Relaxed structures from a DFT study of an O vacancy near the interface of HfO2/SiO2 on Si(110)

They can include metastable forms and reference structures, such as a clean host or a free molecule. Learned potentials proposed many of the starting structures, and made any amorphous part.

A periodic cell (H8Hf68O259Si244, charge +1, net moment 1 μB), relaxed in HSE06:
579
Lattice="10.8885 11.549 0 -10.8885 11.549 0 -0.6497 0.8591 35.8661" pbc="T T T"
Si 2.402 5.852 0.19
Si 2.399 17.407 0.187
Si -2.868 5.995 0.299
Si 1.179 7.905 0.331
Si -4.173 7.972 0.27
Si 6.711 7.975 0.277
Si -8.346 9.863 0.26
Si 2.55 9.857 0.26
Si -2.982 10.035 0.341
Si 7.904 10.037 0.347
Si -2.869 17.551 0.291
Si 1.176 19.459 0.336
Si -4.121 15.509 0.36
Si 6.764 15.509 0.364
Si -4.384 11.926 0.532
Si 6.502 11.928 0.532
Si -2.778 13.596 0.528
Si 8.108 13.597 0.533
Si -8.298 13.683 0.483
Si 2.59 13.684 0.477
Si 1.114 3.94 0.555
Si -9.656 11.775 0.57
Si 1.239 11.77 0.569
Si 1.114 15.491 0.55
Si 3.932 5.96 2.092
Si 3.929 17.511 2.088
Si -5.58 7.906 2.188
Si 5.308 7.905 2.197
Si -6.996 9.797 2.228
Si 3.891 9.795 2.232
Si -1.548 5.977 2.285
Si -0.165 7.915 2.291
Si -1.555 9.852 2.27
Si -5.531 15.615 2.281
Si 5.351 15.615 2.278
Si -1.549 17.526 2.282
Si -0.168 19.465 2.295
Si -1.559 21.401 2.276
Si -1.448 2.097 2.431
Si -5.704 11.752 2.407
Si 5.181 11.752 2.407
Si -1.445 13.645 2.428
Si -6.951 13.725 2.387
Si 3.933 13.724 2.383
Si -0.123 0.17 2.458
Si -0.192 4.054 2.457
Si -0.118 11.717 2.457
Si -0.191 15.604 2.454
Si 2.595 5.984 4.119
Si 2.592 17.535 4.115
Si -2.88 5.994 4.213
Si -4.267 7.892 4.162
Si 1.193 7.888 4.212
Si 6.622 7.89 4.172
Si -8.318 9.792 4.2
Si -2.891 9.806 4.209
Si 2.57 9.791 4.203
Si 7.995 9.806 4.214
Si -4.243 11.732 4.245
Si 6.643 11.732 4.245
Si -4.223 15.619 4.231
Si 6.662 15.619 4.226
Si -2.877 17.543 4.217
Si 1.192 19.439 4.215
Si 1.212 4.087 4.312
Si -9.637 11.732 4.307
Si 1.251 11.73 4.309
Si -8.343 13.705 4.273
Si -2.9 13.666 4.264
Si 2.542 13.704 4.269
Si 7.984 13.667 4.263
Si 1.21 15.637 4.312
Si -1.525 5.984 6.136
Si 3.919 5.975 6.096
Si -5.607 7.889 6.093
Si -0.146 7.89 6.148
Si 5.284 7.887 6.105
Si -6.949 9.812 6.127
Si -1.525 9.806 6.14
Si 3.94 9.809 6.128
Si -5.605 11.746 6.147
Si 5.281 11.744 6.148
Si -5.598 15.609 6.136
Si 5.286 15.609 6.127
Si -1.524 17.534 6.146
Si 3.918 17.526 6.09
Si -1.525 21.356 6.143
Si -1.518 2.126 6.177
Si -0.163 4.064 6.22
Si -0.166 11.738 6.16
Si 10.724 11.739 6.159
Si -6.949 13.683 6.158
Si -1.517 13.676 6.182
Si 3.937 13.682 6.151
Si -0.163 15.614 6.223
Si -0.145 19.441 6.154
Si -2.899 5.981 8.033
Si -4.275 7.888 8.02
Si 6.614 7.885 8.037
Si -9.656 11.743 8.024
Si 1.231 11.739 8.025
Si 6.641 15.597 8.048
Si 1.214 4.048 8.138
Si 2.583 5.961 8.064
Si 1.235 7.9 8.055
Si -8.3 9.823 8.063
Si -2.911 9.806 8.056
Si 2.588 9.818 8.062
Si 7.979 9.804 8.06
Si 6.636 11.747 8.063
Si -4.251 11.752 8.061
Si -8.309 13.679 8.074
Si -2.883 13.678 8.109
Si 2.574 13.677 8.064
Si 8.002 13.675 8.099
Si -4.246 15.599 8.063
Si 1.214 15.598 8.14
Si -2.894 17.53 8.051
Si 2.581 17.512 8.058
Si 1.235 19.452 8.062
Si -1.469 5.995 9.889
Si -5.642 7.886 9.937
Si -0.189 11.726 9.86
Si -1.468 17.545 9.915
Si -0.185 23.273 9.86
Si -1.479 2.116 10.002
Si 3.918 5.928 10.03
Si -0.135 7.915 9.956
Si 5.255 7.878 9.962
Si -6.972 9.829 10.027
Si -1.532 9.813 9.963
Si 3.914 9.817 10.025
Si 5.268 11.745 9.972
Si -5.612 11.754 9.974
Si -6.989 13.685 10.023
Si -1.476 13.672 10.017
Si 3.896 13.679 10.005
Si -5.575 15.577 10.005
Si 5.305 15.572 9.982
Si 3.919 17.479 10.018
Si -0.129 19.464 9.97
Si -1.529 21.36 9.965
Si -0.161 4.068 10.063
Si -0.155 15.62 10.073
Si -9.762 11.727 11.744
Si 1.125 11.725 11.742
Si -2.808 5.999 11.766
Si -4.185 7.882 11.757
Si 6.711 7.871 11.795
Si -4.203 11.774 11.842
Si 6.669 11.757 11.845
Si -8.52 13.714 11.848
Si 2.371 13.709 11.828
Si -4.024 15.575 11.802
Si 6.864 15.566 11.763
Si -2.782 17.544 11.817
Si 1.239 7.86 11.867
Si -2.849 9.822 11.925
Si 8.037 9.818 11.921
Si 1.255 19.414 11.877
Si 2.542 5.934 11.98
Si -8.361 9.844 11.965
Si 2.519 9.834 11.956
Si -2.769 13.614 11.985
Si 8.103 13.597 11.957
Si 2.551 17.484 11.972
Si 1.027 4.064 12.117
Si 1.042 15.613 12.125
Si 5.384 15.643 13.481
Si -5.513 15.652 13.518
Si -5.722 11.993 13.585
Si 5.158 11.963 13.6
Si -7.048 13.894 13.589
Si 3.853 13.877 13.557
Si -5.506 8.009 13.651
Si 5.383 7.998 13.69
Si -6.778 9.933 13.733
Si 4.086 9.909 13.735
Si -0.134 11.709 13.686
Si -0.138 23.249 13.684
Si -1.628 5.982 13.769
Si 4.068 6.002 13.789
Si -0.092 7.761 13.765
Si -1.398 9.681 13.829
Si -1.577 17.535 13.823
Si 4.087 17.55 13.769
Si -0.06 19.334 13.788
Si -1.399 21.224 13.816
Si -1.675 1.884 14.079
Si -0.469 3.979 14.119
Si -1.655 13.453 14.121
Si -0.403 15.537 14.17
O -9.674 11.85 14.666
O 1.23 11.857 14.662
H -5.001 12.254 14.834
H -2.616 6.194 14.864
O -4.532 8.337 14.934
H 5.859 12.216 14.861
H -2.56 17.744 14.923
O 6.328 8.308 15.001
O -7.585 14.327 15.122
O 3.305 14.324 15.085
O 0.811 7.736 15.175
O -5.248 15.51 15.187
O 5.656 15.493 15.15
O 0.838 19.386 15.201
O 3.509 5.472 15.281
O -2.15 9.347 15.27
O 3.535 17.019 15.268
O -2.139 20.853 15.252
O -6.983 9.739 15.372
O 3.791 9.697 15.355
O -2.629 13.03 15.417
O 8.247 12.999 15.374
O 0.187 4.218 15.643
O 0.324 15.779 15.673
Si -6.771 15.582 15.83
Si 4.134 15.568 15.781
Si -3.632 9.245 15.906
Si 7.289 9.199 15.935
O -4.052 10.803 16.108
O 6.865 10.757 16.117
Si 1.225 11.488 16.217
Si -9.64 11.556 16.238
O 0.415 10.098 16.316
O 0.425 21.725 16.428
Si 0.897 8.573 16.54
Si -3.277 12.14 16.628
Si 7.63 12.111 16.602
Si 0.94 20.2 16.581
Si 3.402 9.871 16.888
Si -7.426 9.954 16.884
O -8.186 11.383 16.904
O 2.647 11.31 16.951
O 0.434 12.618 17.003
O -10.361 12.735 17.007
Si -0.211 4.49 17.17
O 2.38 8.637 17.185
Si 0.003 16.044 17.22
O 2.445 20.265 17.176
O -1.587 5.349 17.321
O -3.751 8.506 17.33
O 7.257 8.467 17.364
O 4.068 15.416 17.375
O -6.824 15.479 17.422
O -1.301 16.986 17.43
O 6.532 12.942 17.485
O -4.345 12.973 17.547
O 8.802 11.659 17.628
O -0.106 8.02 17.655
O -2.123 11.636 17.655
O 0.014 19.576 17.723
O -0.522 3.162 18.03
O 0.956 5.27 17.973
O -0.404 14.712 18.038
O 1.258 16.701 18.039
O 4.501 9.88 18.073
O -6.371 9.989 18.118
Si 0.478 1.963 18.394
Si 0.437 13.4 18.38
O -3.932 5.895 18.625
Si -2.338 5.751 18.665
O -3.703 17.425 18.674
Si -2.114 17.304 18.765
O 1.934 13.723 18.959
O -8.97 13.94 19.011
O -1.978 7.32 19.119
Hf -4.115 7.954 19.136
Si 6.49 13.341 19.056
Si -4.365 13.354 19.13
Si -0.467 7.975 19.2
Hf 3.551 15.039 19.207
Hf -3.944 19.482 19.198
O 7.166 14.768 19.272
Hf -7.218 15.307 19.335
O -1.789 18.866 19.26
Si -0.294 19.559 19.286
O -3.546 14.699 19.381
Hf -1.821 11.099 19.502
Hf 9.162 11.142 19.475
O -0.081 1.034 19.633
Si 1.187 5.525 19.574
Si 4.273 9.493 19.648
O -0.148 12.542 19.65
Si 1.417 17.077 19.638
O 4.862 7.931 19.707
O -6.182 7.961 19.651
Si -6.7 9.547 19.662
O 4.955 13.559 19.674
O 2.772 5.544 19.785
O -5.866 13.632 19.768
O -3.242 9.609 19.876
O 7.775 9.644 19.874
O 7.285 12.212 19.943
O 3.037 17.019 19.881
O 0.526 6.972 19.968
O -0.576 9.396 19.97
O -3.645 12.148 19.998
O 0.765 18.536 19.975
O -0.437 21.007 19.996
O -2.006 4.997 20.063
O -8.186 9.869 20.142
O -1.801 16.475 20.118
O 2.783 9.787 20.157
O 0.475 4.401 20.483
O 0.7 15.922 20.495
O -5.835 16.395 20.48
Hf -3.967 4.579 20.674
O 5.288 10.202 20.675
Hf -3.848 16.116 20.731
O -5.697 10.146 20.777
O -4.374 6.652 20.994
O -4.11 18.279 21.032
Hf 1.575 12.959 21.086
Hf -9.289 13.083 21.076
O -7.88 14.547 21.129
O 2.987 14.463 21.087
Hf 4.376 18.275 21.431
Hf 4.574 6.678 21.47
O -1.878 11.224 21.543
O 9.051 11.351 21.506
Hf -4.006 10.754 21.634
Hf 6.943 10.82 21.588
O 3.142 12.014 21.829
O -7.729 12.089 21.814
Hf -0.851 4.862 21.925
Hf -0.734 16.071 21.929
O 0.708 11.185 21.985
O -10.176 11.257 22.005
Hf 4.529 13.644 22.02
Hf -6.299 13.693 21.981
O 6.247 14.715 21.996
O 3.027 19.565 22.015
O -1.42 7.287 22.086
O 3.145 7.98 22.059
O -4.496 14.66 22.088
Hf -0.945 9.338 22.217
Hf 2.488 9.975 22.154
Hf -8.429 10.079 22.157
O -1.27 19.113 22.153
Hf -0.881 21.09 22.268
O -2.947 5.034 22.494
O -2.71 16.593 22.509
O -3.108 9.137 22.554
O 7.8 9.26 22.586
O -5.236 12.043 22.632
O 5.644 12.019 22.622
O -1.442 3.06 22.728
O -1.484 14.33 22.697
O 1.002 2.205 22.829
O 3.459 5.596 22.807
Hf -3.273 7.086 22.833
O 0.971 13.723 22.798
O 3.364 17.136 22.754
Hf -3.064 18.699 22.81
O 0.925 8.731 22.884
O 0.58 5.571 22.977
O 0.477 17.095 22.99
O 0.951 20.415 23.017
O 5.672 7.414 23.119
O -5.353 7.459 23.092
Hf -0.802 1.005 23.239
Hf -0.768 12.357 23.242
Hf 1.824 6.977 23.466
Hf 1.697 18.565 23.467
O -7.128 14.46 23.732
O 3.699 14.467 23.706
Hf 7.523 14.584 23.703
O -7.137 10.048 23.774
O 3.794 10.019 23.771
O 8.168 12.679 23.751
Hf -3.322 14.405 23.777
O -1.115 10.41 23.867
O -2.673 12.448 23.913
O -1.14 22.166 23.913
O 5.935 16.292 24.44
O -4.896 16.222 24.463
Hf 3.966 16.429 24.525
Hf -6.053 8.525 24.648
Hf 4.905 8.494 24.633
O -4.632 10.129 24.593
O 6.299 10.134 24.648
Hf -5.955 11.697 24.577
Hf 4.983 11.685 24.586
Hf -6.857 16.393 24.553
O -2.587 6.721 24.738
Hf 1.894 13.839 24.75
Hf -9 13.886 24.738
O -4.838 13.412 24.824
O 5.999 13.473 24.771
O -2.552 18.269 24.764
O 3.293 18.655 24.791
O 3.368 7.122 24.854
O 0.142 1.25 25.015
O 0.212 12.645 24.991
O -7.791 12.351 25.249
O 2.092 4.309 25.271
O 3.144 12.339 25.258
O 2.065 15.826 25.275
O 0.7 6.821 25.357
Hf -2.63 10.536 25.413
Hf 8.266 10.491 25.45
O 0.671 18.348 25.359
O -2.978 3.561 25.616
O -2.937 15.046 25.656
Hf -3.776 5.47 26.035
O -5.06 7.113 25.999
O -1.236 9.185 26.006
Hf -3.738 16.985 26.021
O -5.013 18.628 26.014
O -1.178 20.74 25.969
Hf -1.092 7.317 26.112
Hf -1.099 18.865 26.134
O 8.854 12.036 26.433
O -1.973 12.004 26.473
O -6.425 9.242 26.607
O 4.528 9.239 26.601
O -5.684 11.802 26.628
O 5.287 11.819 26.639
O 3.874 16.979 26.648
O 3.896 5.418 26.671
Hf 6.429 13.901 26.72
Hf 1.749 5.691 26.82
Hf -4.462 13.892 26.769
Hf 1.739 17.225 26.821
O -9.302 13.621 26.887
O 1.59 13.596 26.88
Hf -11.014 12.103 27.031
O 7.379 9.808 27.118
O -3.573 9.887 27.066
Hf -0.089 12.06 27.061
O -6.488 14.119 27.222
O 4.398 14.118 27.204
O -2.32 6.146 27.32
O -2.308 17.674 27.337
O 1.743 10.833 27.38
O -9.189 10.861 27.366
Hf -7.668 12.364 27.413
Hf 3.255 12.355 27.417
O -4.654 15.817 27.424
O 6.21 15.831 27.403
Hf -6.455 7.348 27.481
Hf 4.463 7.344 27.47
O 0.137 4.687 27.572
O 2.451 7.552 27.612
O 0.135 16.226 27.583
O 2.423 19.102 27.602
Hf -5.21 10.227 27.931
Hf 5.725 10.209 27.938
O -0.121 7.412 27.969
O -0.136 18.973 27.986
Hf 1.12 9.039 28.282
Hf 1.093 20.61 28.27
Hf -6.498 15.748 28.44
Hf 4.393 15.735 28.435
O -0.453 1.784 28.46
O 2.449 4.561 28.482
O -0.489 10.459 28.493
O -4.065 13.113 28.504
O 6.828 13.229 28.506
O -0.424 13.308 28.484
O 2.453 16.103 28.471
O -0.527 22.021 28.466
Hf 1.023 3.059 28.709
Hf 1.026 14.599 28.714
O -5.562 8.514 28.938
Hf -1.132 5.68 28.986
O 5.332 8.514 28.953
O -6.635 11.446 29.013
O 4.292 11.446 29.01
Hf -1.129 17.229 29.002
O -5.986 17.622 29.039
O 4.889 17.618 29.035
O -8.278 13.391 29.268
O 2.629 13.383 29.258
O 8.018 11.311 29.64
O -2.645 4.627 29.728
O -2.825 11.281 29.71
O -2.641 16.177 29.743
Si -1.405 22.208 29.828
Si -1.351 10.652 29.866
Si -3.581 12.685 29.976
Si 7.303 12.731 29.953
O 0.179 4.355 30.134
O 1.745 8.956 30.082
O 0.186 15.9 30.14
O 1.724 20.519 30.069
O -6.214 14.845 30.329
O 4.664 14.855 30.328
O -1.701 20.744 30.339
O -1.609 9.184 30.383
O -1.175 6.747 30.643
Hf -5.536 7.232 30.645
Hf -6.802 12.697 30.597
Hf 4.097 12.696 30.597
O -2.576 13.747 30.627
O 8.334 13.75 30.632
O -1.172 18.317 30.647
Hf 5.349 7.228 30.657
O -0.436 11.507 30.876
O -4.877 12.442 30.897
O 6.021 12.476 30.891
O -0.501 23.053 30.858
O -3.672 7.601 31.014
Si -2.723 3.75 31.074
Si -2.728 15.292 31.082
O -3.68 19.119 31.059
Si -2.108 7.916 31.221
Si -2.12 19.476 31.221
O -6.915 8.4 31.367
O 3.984 8.401 31.398
Si 2.391 8.489 31.509
Si 2.381 20.041 31.49
O 0.408 2.322 31.625
O 0.433 13.878 31.64
Si 0.042 3.906 31.707
Si 0.047 15.456 31.714
Si -5.705 15.596 31.73
Si 5.186 15.602 31.727
O -6.064 17.142 31.711
O 4.839 17.152 31.712
O 1.79 7.045 31.919
O -4.109 15.454 31.89
O 6.781 15.453 31.878
O 1.782 18.598 31.907
O -1.507 4.095 32.109
O -7.606 11.782 32.126
O 3.302 11.772 32.127
Si -11.129 12.455 32.121
Si -0.206 12.46 32.142
O -1.505 15.629 32.112
O 1.1 4.661 32.659
O 1.982 9.523 32.664
O 1.095 16.222 32.667
O 1.986 21.068 32.656
O -1.919 8.311 32.775
O -6.467 14.655 32.83
O 4.425 14.662 32.827
O -1.893 19.902 32.762
O -1.593 12.666 32.937
O 9.275 12.669 32.938
Si -8.622 11.032 33.136
Si 2.288 11.03 33.148
O -10.04 11.789 33.087
O 0.881 11.81 33.12
Si 1.286 6.195 33.187
Si 1.279 17.759 33.184
O -0.184 6.616 33.67
O -0.19 18.181 33.668
Si -1.311 7.668 34.101
Si -1.312 19.241 34.094
O 2.269 6.409 34.477
Si -1.92 12.699 34.514
Si 8.968 12.702 34.517
Si -6.529 14.61 34.462
Si 4.362 14.614 34.459
O 2.264 17.976 34.471
O -8.162 10.942 34.697
O 2.753 10.93 34.707
O -2.462 6.875 34.906
H -5.721 8.798 34.943
O -2.712 11.333 34.899
O 8.181 11.335 34.91
O -2.733 14.04 34.934
O 8.157 14.043 34.942
O -8.069 14.62 34.944
O 2.821 14.624 34.94
O -2.476 18.452 34.886
O -0.625 8.822 35.004
H 5.159 8.803 34.953
O -5.846 13.243 35.011
O 5.044 13.247 35.01
O -5.763 15.958 34.958
O 5.127 15.962 34.956
O -0.627 20.384 35.01
O -0.497 1.246 35.231
O -0.504 12.789 35.242
H -0.477 4.624 35.282
H -0.482 16.179 35.279
